Relaxed structures from a DFT study of interstitial H in amorphous In-Al-Zn oxide (In:Al:Zn = 3:1:2)

They can include metastable forms and reference structures, such as a clean host or a free molecule. Learned potentials proposed many of the starting structures, and made any amorphous part.

A periodic cell (Al11HIn33O88Zn22, charge +1), relaxed in r2SCAN:
155
Lattice="12.4823 0 0 0 12.4823 0 0 0 12.4823" pbc="T T T"
O 0.801 0.641 0.017
O 4.774 4.57 0.031
O 1.38 9.26 0.044
O 0.119 3.107 0.213
O 2.151 5.458 0.187
Al 7.195 8.668 0.239
In 4.139 9.834 0.319
O 10.98 11.564 0.435
In 12.449 5.156 0.47
O 6.82 6.977 0.533
In 0.657 11.129 0.494
Zn 6.276 3.486 0.624
In 8.694 5.998 0.729
O 2.979 2.413 0.791
O 6.191 9.964 0.853
Al 1.26 2.004 1
Zn 9.357 3.147 1.034
Zn 10.357 9.784 1.005
O 3.339 11.603 1.017
O 12.48 7.157 1.136
O 8.713 8.729 1.118
In 2.118 7.554 1.16
Al 9.794 0.24 1.321
O 7.982 0.752 1.322
O 10.502 4.766 1.279
In 4.559 0.881 1.522
In 3.389 4.418 1.593
Zn 7.233 11.303 1.81
O 5.54 2.789 2.27
O 9.175 11.248 2.308
O 10.736 1.312 2.382
O 3.242 9.092 2.357
O 0.496 4.813 2.587
O 3.125 6.332 2.619
O 0.896 1.939 2.715
O 8.373 3.516 2.71
O 9.061 6.676 2.739
O 0.682 11.168 2.659
Al 9.048 8.46 2.843
O 10.82 8.777 2.826
In 11.556 3.304 2.946
In 11.409 6.609 2.868
O 6.027 12.413 2.925
In 7.391 1.691 3.133
In 2.769 11.02 3.065
O 3.431 0.564 3.264
In 12.149 0.425 3.718
O 3.134 3.737 3.65
Zn 3.934 7.847 3.664
Zn 12.126 9.819 3.819
Zn 5.076 3.602 3.996
Zn 2.373 1.916 4.135
In 8.677 4.998 4.119
In 1.843 5.386 4.133
O 8.213 9.319 4.094
O 10.742 4.987 4.152
O 0.193 6.921 4.508
In 9.029 11.277 4.457
O 8.622 0.823 4.609
O 11.14 11.31 4.679
In 4.933 0.306 4.762
O 11.475 2.296 4.777
O 5.386 5.351 4.775
O 6.203 2.201 4.859
H 6.311 5.616 4.969
O 5.203 8.31 5.058
O 3.422 10.993 5.1
O 1.13 0.661 5.292
O 2.727 7.111 5.267
Zn 7.185 8.282 5.339
O 0.942 9.598 5.276
O 7.892 6.44 5.413
Al 1.163 7.905 5.614
Zn 9.786 1.944 5.676
O 3.688 1.708 5.771
O 8.514 3.703 5.845
O 0.925 4.427 5.829
Zn 11.688 5.366 5.774
Zn 1.657 11.359 6.064
O 5.925 11.575 6.074
Al 7.149 2.666 6.266
In 4.553 6.678 6.321
In 0.401 2.414 6.354
In 4.701 9.934 6.461
Zn 11.214 10.692 6.561
O 9.143 11.127 6.617
Zn 4.046 3.296 6.715
O 10.749 8.841 6.838
O 6.983 9.239 7.084
O 0.663 7.21 7.161
O 7.959 1.474 7.323
O 3.525 5.039 7.281
In 8.339 5.67 7.309
O 10.676 5.894 7.347
O 10.989 1.917 7.363
O 5.941 3.277 7.376
In 7.397 11.935 7.433
Zn 3.331 0.797 7.509
Zn 8.963 9.283 7.497
Zn 1.641 5.517 7.561
Al 11.467 7.508 7.642
O 0.197 11.462 7.575
O 2.07 2.306 7.742
O 6.139 6.14 7.651
O 4.368 8.396 7.89
O 3.08 11.357 7.975
O 5.161 0.898 8.422
Zn 11.848 0.469 8.465
O 8.51 7.466 8.536
O 0.47 4.357 8.619
In 6.454 7.994 8.705
In 9.389 2.285 8.789
O 8.447 4.238 8.756
Al 6.13 2.31 8.875
Zn 1.348 10.543 8.899
In 4.786 5.253 9.07
Al 1.369 2.968 9.195
O 6.632 11.171 9.237
O 11.334 7.483 9.4
O 9.303 10.101 9.416
In 11.3 5.293 9.515
O 1.58 8.791 9.569
In 4.559 11.749 9.605
O 2.904 6.151 9.712
O 10.424 0.599 9.819
O 0.431 1.617 9.779
O 7.554 1.913 9.902
O 5.186 3.427 9.883
In 3.526 8.197 9.986
O 5.419 6.957 10.2
O 10.486 3.536 10.287
In 9.462 8.042 10.343
Al 7.814 10.52 10.325
O 2.309 3.608 10.517
O 3.341 0.685 10.562
Zn 8.593 4.476 10.628
O 0.302 11.206 10.568
Zn 1.548 0.239 10.703
O 4.294 10.048 10.699
In 10.602 11.209 10.784
Al 1.996 5.299 10.911
O 0.308 5.948 10.968
In 0.191 8.27 11.02
O 7.491 8.902 10.973
In 11.492 1.95 11.316
In 3.974 2.549 11.323
O 9.492 6.17 11.257
O 8.422 11.58 11.55
O 10.838 9.153 11.599
In 7.703 1.051 11.737
Zn 5.197 6.44 12.122
O 5.661 1.566 12.278
O 3.762 7.81 12.263
O 9.783 1.591 12.421
O 7.945 4.089 12.406

A periodic cell (Al11HIn33O88Zn22, charge +1), relaxed in HSE06:
155
Lattice="12.4823 0 0 0 12.4823 0 0 0 12.4823" pbc="T T T"
O 1.307 9.255 0.045
O 0.838 0.609 0.063
O 4.77 4.607 0.067
O 0.131 3.094 0.206
O 2.135 5.47 0.17
Al 7.214 8.669 0.235
In 4.183 9.846 0.311
O 10.955 11.563 0.421
In 12.456 5.147 0.48
O 6.827 6.988 0.528
In 0.6 11.115 0.491
Zn 6.26 3.501 0.616
In 8.698 6.013 0.728
O 2.987 2.426 0.786
O 6.215 9.956 0.855
Al 1.272 1.998 1.004
Zn 9.343 3.163 1.047
Zn 10.341 9.779 0.989
O 3.45 11.606 1.044
In 2.104 7.58 1.149
O 8.726 8.706 1.119
O 0.011 7.127 1.175
Al 9.79 0.245 1.325
O 7.982 0.749 1.321
O 10.51 4.771 1.272
In 4.596 0.895 1.535
In 3.349 4.439 1.57
Zn 7.231 11.304 1.828
O 5.591 2.757 2.274
O 3.227 9.101 2.346
O 9.177 11.246 2.304
O 10.756 1.299 2.38
O 0.499 4.777 2.586
O 3.087 6.341 2.604
O 0.709 11.166 2.649
O 0.904 1.932 2.715
O 8.393 3.491 2.743
O 9.069 6.662 2.743
Al 9.067 8.445 2.84
O 10.831 8.766 2.821
In 11.406 6.591 2.871
In 11.568 3.283 2.953
In 2.798 11.037 3.042
O 6.042 12.414 2.953
In 7.408 1.673 3.15
O 3.46 0.573 3.271
O 3.143 3.753 3.616
Zn 3.904 7.846 3.65
In 12.171 0.412 3.71
Zn 12.149 9.814 3.807
Zn 5.087 3.585 3.961
Zn 2.389 1.923 4.123
In 8.695 4.974 4.13
O 10.75 4.97 4.144
In 1.834 5.375 4.12
O 8.229 9.302 4.084
In 9.056 11.261 4.443
O 0.191 6.9 4.506
O 8.632 0.794 4.61
O 11.155 11.303 4.662
In 4.933 0.319 4.78
O 11.485 2.27 4.771
O 5.377 5.292 4.839
O 6.215 2.188 4.875
H 6.299 5.555 5.025
O 5.2 8.27 5.035
O 3.441 10.974 5.082
O 1.146 0.652 5.276
O 2.717 7.087 5.268
Zn 7.189 8.238 5.301
O 0.94 9.577 5.288
O 7.88 6.388 5.42
Al 1.155 7.886 5.613
Zn 9.795 1.932 5.676
O 3.695 1.744 5.782
O 8.536 3.671 5.843
O 0.921 4.402 5.815
Zn 11.689 5.361 5.771
Zn 1.676 11.348 6.073
O 5.891 11.601 6.12
In 0.398 2.384 6.34
Al 7.179 2.636 6.275
In 4.536 6.672 6.325
In 4.742 9.906 6.406
Zn 11.224 10.669 6.547
O 9.133 11.102 6.592
Zn 4.148 3.332 6.689
O 10.743 8.823 6.834
O 6.974 9.208 7.043
O 0.651 7.189 7.153
O 7.99 1.445 7.327
O 3.531 5.035 7.302
In 8.325 5.667 7.323
O 10.669 5.886 7.347
O 10.999 1.929 7.373
O 5.996 3.271 7.392
In 7.416 11.923 7.418
Zn 3.319 0.845 7.528
Zn 1.63 5.481 7.519
Zn 8.958 9.274 7.488
Al 11.458 7.494 7.634
O 0.168 11.473 7.572
O 6.114 6.135 7.662
O 1.991 2.28 7.753
O 4.365 8.415 7.862
O 3.033 11.409 7.991
Zn 11.852 0.486 8.489
O 5.136 0.94 8.463
O 8.486 7.468 8.534
O 0.48 4.386 8.655
In 6.436 7.991 8.671
In 9.388 2.296 8.786
O 8.467 4.247 8.757
Al 6.127 2.331 8.905
Zn 1.329 10.57 8.901
In 4.758 5.282 9.098
Al 1.348 2.975 9.207
O 6.623 11.169 9.207
O 11.318 7.476 9.391
O 9.292 10.11 9.404
In 11.304 5.303 9.514
O 1.576 8.814 9.576
In 4.54 11.757 9.581
O 2.906 6.179 9.742
O 10.413 0.622 9.83
O 0.414 1.64 9.826
O 7.558 1.943 9.916
O 5.179 3.46 9.896
In 3.518 8.224 9.983
O 5.404 7 10.189
O 10.485 3.558 10.283
In 9.448 8.052 10.329
Al 7.802 10.527 10.305
O 2.32 3.619 10.506
O 3.34 0.679 10.576
Zn 8.599 4.49 10.638
O 0.274 11.233 10.563
Zn 1.537 0.265 10.736
O 4.288 10.067 10.69
In 10.581 11.223 10.77
Al 1.973 5.307 10.898
O 0.287 5.963 10.982
In 0.175 8.281 10.99
O 7.505 8.918 10.977
In 11.463 1.983 11.321
In 3.967 2.536 11.313
O 9.467 6.199 11.261
O 8.406 11.601 11.515
O 10.828 9.163 11.569
In 7.703 1.058 11.74
Zn 5.188 6.474 12.127
O 5.667 1.589 12.275
O 3.746 7.848 12.265
O 9.777 1.603 12.432
O 7.944 4.113 12.425

A periodic cell (Al11HIn33O88Zn22, charge -1), relaxed in r2SCAN:
155
Lattice="12.4823 0 0 0 12.4823 0 0 0 12.4823" pbc="T T T"
O 0.742 0.656 0.029
O 0.239 3.204 0.046
O 4.918 4.582 0.09
Al 7.313 8.623 0.246
O 1.122 9.077 0.152
O 2.107 5.475 0.29
O 7.06 6.904 0.449
In 4.213 9.828 0.39
In 12.318 5.202 0.509
In 0.71 11.104 0.503
O 10.993 11.307 0.583
O 2.984 2.395 0.724
In 9.044 5.967 0.697
Al 1.246 2.061 0.938
Zn 9.19 2.887 0.91
O 11.082 6.888 0.933
Zn 10.724 9.221 0.903
O 6.217 9.814 0.938
O 3.155 11.519 0.987
Zn 6.5 3.905 1.085
O 8.775 8.916 1.147
Al 9.835 0.166 1.3
O 8.091 1.223 1.288
O 10.449 4.285 1.266
In 2.249 7.53 1.25
In 4.492 0.831 1.476
In 3.483 4.352 1.592
Zn 7.163 11.02 2.074
O 5.35 2.741 2.19
O 10.733 1.271 2.376
H 0.859 7.571 2.373
O 3.437 9.113 2.394
O 8.969 11.51 2.407
O 7.894 3.748 2.638
O 0.324 4.973 2.604
O 3.343 6.231 2.649
O 0.872 2.036 2.658
O 0.691 11.176 2.688
O 8.913 6.761 2.77
In 11.422 3.344 2.935
Al 9.003 8.542 2.853
O 10.79 8.807 2.945
O 6.019 12.405 2.861
In 11.261 6.635 3.031
In 7.349 1.711 3.147
In 2.743 10.96 3.104
O 3.401 0.508 3.243
In 12.165 0.46 3.677
O 3.081 3.718 3.689
Zn 3.997 7.814 3.699
Zn 12.134 9.847 3.845
Zn 5.067 3.613 3.958
O 8.095 9.492 4.011
Zn 2.362 1.901 4.106
O 10.46 4.953 4.149
In 8.199 5.187 4.138
In 1.805 5.407 4.075
O 5.896 5.202 4.549
In 9.037 11.431 4.509
O 8.589 0.988 4.702
O 0.06 6.858 4.681
O 11.147 11.357 4.691
In 4.901 0.277 4.755
O 6.122 2.134 4.834
O 11.498 2.336 4.755
O 5.257 8.242 5.136
O 3.431 10.958 5.128
O 2.748 7.057 5.197
O 0.991 9.571 5.243
O 1.116 0.67 5.267
Zn 7.264 8.39 5.383
Zn 9.791 2.188 5.64
O 8.233 6.728 5.559
Al 1.197 7.873 5.607
Zn 11.55 5.276 5.707
O 3.636 1.623 5.788
O 8.426 3.737 5.83
O 0.874 4.432 5.813
In 4.871 6.306 5.977
O 5.938 11.543 6.028
Zn 1.678 11.368 6.071
Al 7.071 2.676 6.223
In 0.418 2.423 6.349
In 4.709 9.902 6.511
Zn 11.224 10.718 6.565
O 9.155 11.207 6.64
Zn 3.936 3.235 6.733
O 10.786 8.863 6.847
O 7.048 9.349 7.119
O 3.556 5.072 7.19
O 0.752 7.268 7.201
O 10.973 1.967 7.333
O 5.837 3.293 7.309
In 8.409 5.67 7.315
O 10.726 5.863 7.375
O 7.741 1.527 7.452
Zn 1.641 5.523 7.492
Zn 9.016 9.319 7.529
In 7.345 11.911 7.462
Zn 3.357 0.806 7.599
O 6.17 6.14 7.617
Al 11.52 7.488 7.588
O 0.235 11.477 7.556
O 2.113 2.388 7.741
O 3.097 11.383 8.013
O 4.482 8.585 8.089
Zn 11.848 0.479 8.417
O 5.203 0.889 8.441
O 8.517 7.483 8.523
O 8.352 4.165 8.701
O 0.537 4.429 8.703
In 6.468 7.998 8.66
In 9.377 2.231 8.804
Al 6.236 2.308 8.79
Zn 1.419 10.61 8.913
In 4.775 5.266 9.025
Al 1.428 3.011 9.232
O 11.39 7.496 9.338
O 6.641 11.211 9.313
O 9.309 10.131 9.428
In 11.297 5.313 9.581
O 1.695 8.865 9.57
O 10.432 0.521 9.718
O 0.435 1.655 9.727
In 4.583 11.815 9.718
O 5.262 3.433 9.834
O 2.949 6.175 9.8
O 7.573 1.939 9.987
In 3.613 8.223 10.041
O 10.471 3.492 10.228
O 5.485 6.924 10.191
In 9.488 8.017 10.29
O 3.24 0.813 10.376
Al 7.835 10.507 10.351
O 2.404 3.644 10.539
Zn 8.493 4.425 10.568
O 0.323 11.2 10.616
Zn 1.51 0.27 10.719
O 4.291 10.115 10.805
In 0.237 8.284 10.873
In 10.581 11.251 10.905
Al 2.011 5.313 10.985
O 0.333 6.009 11.039
O 9.595 6.059 11.036
O 7.529 8.885 10.98
In 11.522 1.986 11.28
In 4.099 2.545 11.302
O 10.871 9.127 11.451
O 8.394 11.537 11.629
In 7.573 0.957 11.76
O 5.48 1.065 12.104
Zn 5.357 6.439 12.106
O 9.92 1.284 12.292
O 3.836 7.802 12.307
O 8.002 4.136 12.371

A periodic cell (Al11HIn33O88Zn22, charge -1), relaxed in HSE06:
155
Lattice="12.4823 0 0 0 12.4823 0 0 0 12.4823" pbc="T T T"
O 0.799 0.622 0.083
O 0.238 3.179 0.054
O 4.925 4.641 0.142
Al 7.365 8.63 0.241
O 0.963 9.066 0.193
O 2.089 5.49 0.281
O 7.08 6.92 0.433
In 4.284 9.837 0.388
In 12.335 5.182 0.516
In 0.561 11.094 0.496
O 10.934 11.351 0.534
O 2.993 2.425 0.732
In 9.04 5.964 0.695
O 11.094 6.864 0.941
Zn 10.826 8.96 0.85
Al 1.264 2.056 0.952
Zn 9.176 2.905 0.963
O 6.266 9.793 0.96
O 3.352 11.547 1.029
Zn 6.492 3.9 1.084
O 8.843 8.882 1.118
In 2.236 7.564 1.246
Al 9.819 0.182 1.301
O 8.088 1.209 1.304
O 10.468 4.293 1.281
In 4.54 0.851 1.493
In 3.46 4.383 1.579
Zn 7.163 11.019 2.114
O 5.389 2.725 2.209
O 10.75 1.263 2.375
H 0.858 7.554 2.371
O 3.418 9.12 2.38
O 8.975 11.51 2.408
O 0.321 4.965 2.607
O 3.309 6.243 2.639
O 0.874 2.044 2.666
O 7.916 3.724 2.654
O 0.724 11.182 2.666
O 8.932 6.748 2.766
Al 9.045 8.538 2.827
In 11.436 3.328 2.936
O 10.831 8.763 2.942
O 6.031 12.405 2.904
In 11.254 6.595 3.045
In 2.786 10.997 3.059
In 7.352 1.697 3.166
O 3.425 0.535 3.258
In 12.18 0.456 3.672
O 3.086 3.74 3.669
Zn 3.964 7.819 3.69
Zn 12.171 9.841 3.817
Zn 5.075 3.599 3.949
O 8.123 9.474 3.979
Zn 2.371 1.918 4.101
In 8.217 5.157 4.141
In 1.801 5.407 4.067
O 10.466 4.929 4.153
In 9.071 11.423 4.487
O 5.895 5.186 4.552
O 8.597 0.965 4.699
O 0.067 6.835 4.678
O 11.169 11.344 4.666
In 4.895 0.29 4.777
O 11.499 2.32 4.751
O 6.129 2.125 4.857
O 5.255 8.204 5.113
O 3.444 10.936 5.104
O 2.74 7.04 5.201
O 1.121 0.667 5.262
Zn 7.278 8.351 5.327
O 0.977 9.553 5.265
Zn 9.792 2.171 5.641
O 8.224 6.683 5.555
Al 1.189 7.856 5.609
Zn 11.555 5.261 5.713
O 3.633 1.642 5.805
O 8.429 3.718 5.833
O 0.875 4.405 5.805
In 4.874 6.277 5.963
Zn 1.693 11.354 6.074
O 5.906 11.566 6.068
Al 7.082 2.661 6.241
In 0.41 2.4 6.341
In 4.755 9.87 6.449
Zn 11.245 10.68 6.537
O 9.149 11.184 6.604
Zn 3.966 3.238 6.759
O 10.775 8.84 6.844
O 7.043 9.309 7.056
O 3.562 5.072 7.201
O 0.741 7.253 7.199
O 10.981 1.972 7.343
O 5.863 3.289 7.33
In 8.401 5.671 7.321
O 10.718 5.853 7.373
In 7.371 11.909 7.433
O 7.766 1.505 7.451
Zn 1.631 5.497 7.467
Zn 9.005 9.315 7.512
Zn 3.329 0.833 7.617
O 6.14 6.144 7.62
Al 11.51 7.47 7.578
O 0.203 11.483 7.555
O 2.066 2.389 7.754
O 3.033 11.426 8.031
O 4.486 8.653 8.09
Zn 11.837 0.482 8.447
O 5.169 0.924 8.478
O 8.489 7.484 8.52
In 6.447 8.005 8.621
O 8.376 4.183 8.702
O 0.537 4.453 8.729
In 9.37 2.245 8.8
Al 6.211 2.326 8.824
Zn 1.376 10.63 8.926
In 4.754 5.294 9.044
Al 1.401 3.021 9.245
O 6.623 11.19 9.248
O 11.377 7.481 9.327
O 9.288 10.143 9.408
In 11.292 5.32 9.583
O 1.696 8.892 9.607
O 10.411 0.544 9.736
In 4.558 11.789 9.663
O 0.423 1.666 9.768
O 5.231 3.464 9.847
O 2.949 6.198 9.823
O 7.568 1.979 9.989
In 3.616 8.25 10.037
O 10.472 3.507 10.221
O 5.47 6.963 10.18
In 9.467 8.024 10.269
Al 7.808 10.52 10.318
O 3.254 0.775 10.419
O 2.398 3.65 10.539
Zn 8.509 4.431 10.579
O 0.287 11.23 10.617
Zn 1.505 0.286 10.759
In 0.222 8.272 10.844
O 4.316 10.122 10.803
In 10.532 11.255 10.9
Al 1.996 5.32 10.978
O 0.315 6.011 11.048
O 9.589 6.083 11.044
O 7.544 8.906 10.979
In 11.493 2.006 11.286
In 4.079 2.521 11.292
O 10.862 9.127 11.403
O 8.352 11.579 11.57
In 7.584 1 11.764
O 5.517 1.171 12.138
Zn 5.357 6.48 12.111
O 9.898 1.337 12.306
O 3.806 7.845 12.307
O 8.011 4.148 12.39

A periodic cell (Al11In33O88Zn22), relaxed in r2SCAN:
154
Lattice="12.4823 0 0 0 12.4823 0 0 0 12.4823" pbc="T T T"
O 0.721 0.652 0.048
O 0.212 3.206 0.053
O 4.893 4.636 0.117
Al 7.321 8.647 0.234
O 2.079 5.529 0.252
O 0.934 8.891 0.329
O 7.059 6.929 0.441
In 4.248 9.896 0.352
In 12.262 5.198 0.485
In 0.681 11.078 0.52
O 10.978 11.286 0.589
O 2.956 2.417 0.709
In 9.017 5.985 0.699
Al 1.224 2.063 0.942
Zn 9.158 2.893 0.889
Zn 10.778 9.121 0.892
O 6.22 9.828 0.949
O 11.103 6.914 0.966
O 3.095 11.503 0.971
Zn 6.472 3.923 1.091
In 2.344 7.534 1.114
O 8.794 8.917 1.121
Al 9.833 0.16 1.307
O 8.063 1.241 1.285
O 10.407 4.299 1.272
In 4.473 0.859 1.474
In 3.438 4.372 1.579
Zn 7.148 11.025 2.114
O 5.317 2.757 2.183
O 10.726 1.269 2.388
O 3.323 9.095 2.357
O 8.951 11.531 2.417
O 7.863 3.758 2.642
O 0.288 4.989 2.563
O 3.18 6.316 2.606
O 0.856 2.05 2.667
O 0.663 11.157 2.693
O 8.897 6.774 2.77
Al 8.997 8.569 2.833
In 11.414 3.336 2.913
O 5.987 12.419 2.854
O 10.778 8.807 2.967
In 7.333 1.715 3.148
In 11.194 6.624 3.072
In 2.712 10.974 3.104
O 3.368 0.525 3.219
In 12.153 0.45 3.685
O 3.054 3.776 3.663
Zn 3.953 7.86 3.692
Zn 5.05 3.624 3.945
Zn 12.123 9.834 3.89
O 8.067 9.511 3.978
Zn 2.348 1.929 4.088
In 8.136 5.199 4.129
In 1.748 5.436 4.065
O 10.452 4.968 4.171
O 0.366 7.14 4.231
O 5.843 5.239 4.51
In 9.027 11.433 4.516
In 4.875 0.29 4.744
O 8.558 0.99 4.714
O 11.133 11.361 4.706
O 6.1 2.152 4.828
O 11.474 2.371 4.765
O 5.265 8.257 5.074
O 3.464 10.97 5.093
O 2.811 7.068 5.243
O 1.105 0.659 5.267
Zn 7.265 8.377 5.34
O 1.014 9.646 5.3
Al 1.25 7.929 5.54
O 8.216 6.72 5.552
Zn 9.77 2.155 5.656
O 3.604 1.656 5.759
O 8.408 3.751 5.825
O 0.789 4.457 5.779
Zn 11.392 5.01 5.806
In 4.824 6.332 5.959
O 5.948 11.579 6.012
Zn 1.713 11.382 6.129
Al 7.06 2.679 6.216
In 0.414 2.394 6.341
In 4.765 9.899 6.451
Zn 11.221 10.7 6.577
O 9.143 11.213 6.644
Zn 3.946 3.252 6.707
O 10.734 8.838 6.781
O 0.644 7.2 7.025
O 7.022 9.34 7.073
O 3.515 5.064 7.182
O 10.949 1.986 7.341
O 5.832 3.311 7.304
In 8.334 5.652 7.311
Zn 1.597 5.51 7.443
O 10.654 5.818 7.373
O 7.737 1.546 7.453
Al 11.453 7.457 7.525
Zn 8.987 9.326 7.503
In 7.343 11.938 7.452
Zn 3.324 0.845 7.594
O 6.126 6.147 7.588
O 0.19 11.471 7.604
O 2.073 2.402 7.726
O 3.022 11.421 7.979
O 4.466 8.615 8.055
Zn 11.815 0.49 8.419
O 5.177 0.916 8.413
O 8.489 7.478 8.5
In 6.447 8.005 8.628
O 8.309 4.162 8.718
O 0.506 4.435 8.687
In 9.35 2.23 8.829
Al 6.221 2.328 8.791
Zn 1.392 10.615 8.941
In 4.736 5.266 9.003
Al 1.392 3.012 9.225
O 11.369 7.48 9.282
O 6.619 11.213 9.283
O 9.292 10.126 9.411
In 11.254 5.303 9.565
O 1.668 8.861 9.6
O 10.421 0.512 9.741
O 0.419 1.645 9.735
In 4.561 11.836 9.668
O 5.239 3.447 9.837
O 2.92 6.2 9.785
O 7.541 1.923 9.993
In 3.614 8.241 10.001
O 10.444 3.488 10.241
O 5.472 6.921 10.151
O 3.208 0.826 10.336
In 9.461 8.019 10.26
Al 7.814 10.512 10.325
O 2.373 3.655 10.526
Zn 8.463 4.445 10.576
Zn 1.496 0.266 10.748
O 0.351 11.147 10.714
O 4.241 10.157 10.766
Al 1.971 5.324 10.944
In 0.195 8.242 10.858
In 10.557 11.237 10.927
O 0.285 5.996 11.019
O 9.587 6.074 11.047
O 7.5 8.894 10.962
In 11.504 1.974 11.286
In 4.064 2.537 11.28
O 10.856 9.11 11.425
O 8.37 11.533 11.611
In 7.538 0.944 11.768
O 5.438 1.057 12.096
Zn 5.396 6.445 12.057
O 3.906 7.871 12.241
O 9.906 1.28 12.307
O 7.97 4.158 12.374

A periodic cell (Al11HIn33O88Zn22, charge +1), relaxed in r2SCAN:
155
Lattice="12.4823 0 0 0 12.4823 0 0 0 12.4823" pbc="T T T"
O 0.69 0.629 0.031
O 1.324 9.134 0.035
O 2.053 5.397 0.235
O 0.032 3.086 0.29
In 4.015 9.759 0.305
In 12.256 5.129 0.439
Al 7.16 8.612 0.359
In 0.852 11.091 0.526
O 11.028 11.303 0.518
O 2.894 2.369 0.682
Zn 6.277 3.459 0.713
O 6.749 6.953 0.666
Zn 9.296 3.007 0.813
Zn 10.7 9.342 0.897
Al 1.213 1.992 1.009
In 8.443 5.768 1.024
O 5.991 9.764 0.963
O 3.107 11.532 0.97
O 12.306 7.149 1.064
In 2.062 7.447 1.136
O 8.659 9.057 1.211
Al 10.073 0.115 1.317
O 7.703 2.001 1.299
O 10.364 4.461 1.413
In 4.448 0.951 1.485
In 3.445 4.351 1.543
Zn 7.164 11.176 1.503
O 5.052 3.032 2.173
O 10.816 1.272 2.405
O 3.148 9.049 2.362
O 8.796 11.884 2.356
O 0.39 4.941 2.574
O 3.139 6.288 2.592
O 0.931 1.951 2.736
O 7.551 4.533 2.683
O 9.214 6.859 2.745
O 0.704 11.191 2.709
O 6.022 12.428 2.675
O 10.886 8.919 2.819
In 11.583 3.318 2.928
In 11.4 6.661 2.908
Al 9.11 8.622 2.851
In 7.673 1.223 3.141
In 2.778 10.975 3.114
O 3.444 0.514 3.254
Zn 5.972 3.894 3.635
Zn 3.937 7.838 3.629
O 2.878 3.747 3.667
In 12.219 0.444 3.796
Zn 12.202 9.867 3.884
H 3.71 4.088 4.131
In 1.764 5.509 4.103
O 8.297 9.463 4.125
Zn 2.425 1.869 4.192
O 10.714 5.002 4.16
In 8.669 5.238 4.229
O 0.191 7.059 4.51
In 5.012 0.348 4.688
O 6.441 2.144 4.651
In 9.039 11.332 4.671
O 11.139 11.328 4.729
O 8.809 0.904 4.818
O 11.581 2.345 4.793
O 4.892 4.829 4.891
O 5.294 8.209 4.991
O 3.532 10.983 5.097
O 2.752 7.162 5.247
O 1.202 0.665 5.339
Zn 7.267 8.378 5.358
O 0.986 9.667 5.368
O 8.139 6.685 5.562
O 3.828 1.753 5.745
Al 1.209 7.961 5.666
Zn 9.946 2.141 5.786
O 8.608 3.74 5.817
O 0.932 4.518 5.817
Zn 11.68 5.38 5.763
O 6.126 11.563 5.873
Al 7.313 2.58 6.146
In 4.66 6.523 6.174
Zn 1.796 11.401 6.178
Zn 4.407 3.506 6.325
In 0.493 2.496 6.375
In 4.835 9.899 6.379
Zn 11.29 10.699 6.617
O 9.148 11.171 6.804
O 10.761 8.909 7.013
O 6.976 9.306 7.093
O 0.679 7.226 7.183
O 6.131 3.249 7.25
O 3.556 5.045 7.308
O 10.692 5.937 7.292
O 8.002 1.494 7.41
O 11.051 2.017 7.45
In 8.36 5.744 7.368
Zn 3.457 0.921 7.5
In 7.312 11.964 7.529
Zn 1.686 5.526 7.569
O 6.185 6.119 7.643
O 0.23 11.49 7.636
Al 11.485 7.51 7.687
Zn 8.975 9.369 7.684
O 2.044 2.226 7.755
O 4.394 8.429 7.865
O 3.09 11.418 7.935
O 5.346 0.781 8.308
Zn 11.895 0.514 8.47
O 0.465 4.288 8.533
O 8.476 7.561 8.632
Al 6.225 2.275 8.745
In 6.402 8.016 8.674
O 8.896 4.419 8.822
In 9.433 2.259 8.902
Zn 1.419 10.556 8.921
In 4.74 5.244 9.065
Al 1.378 2.935 9.188
O 6.609 11.091 9.323
In 11.242 5.135 9.367
O 11.254 7.341 9.432
O 1.552 8.759 9.507
In 4.553 11.733 9.588
O 5.166 3.348 9.689
O 2.846 6.138 9.745
O 9.243 10.204 9.696
O 0.433 1.614 9.824
O 10.47 0.509 9.862
O 7.578 1.964 9.928
In 3.505 8.175 9.944
O 5.397 6.95 10.173
O 3.349 0.759 10.388
O 10.525 3.462 10.466
O 2.295 3.596 10.505
In 9.398 7.972 10.478
Al 7.709 10.537 10.564
O 0.447 11.185 10.63
Zn 1.599 0.287 10.739
Zn 8.695 4.641 10.699
O 4.152 10.059 10.696
In 10.811 11.112 10.779
O 0.252 5.826 10.94
In 0.226 8.086 10.941
Al 1.968 5.256 10.954
O 7.464 8.869 11.111
In 4.012 2.599 11.249
In 11.509 1.839 11.381
O 10.933 9.051 11.512
O 9.437 6.242 11.615
In 7.566 1.135 11.808
O 7.806 11.582 11.968
Zn 5.198 6.425 12.101
O 5.51 1.453 12.223
O 3.701 7.737 12.228
O 7.871 4.077 12.278
O 4.754 4.531 12.332
O 9.762 1.251 12.427
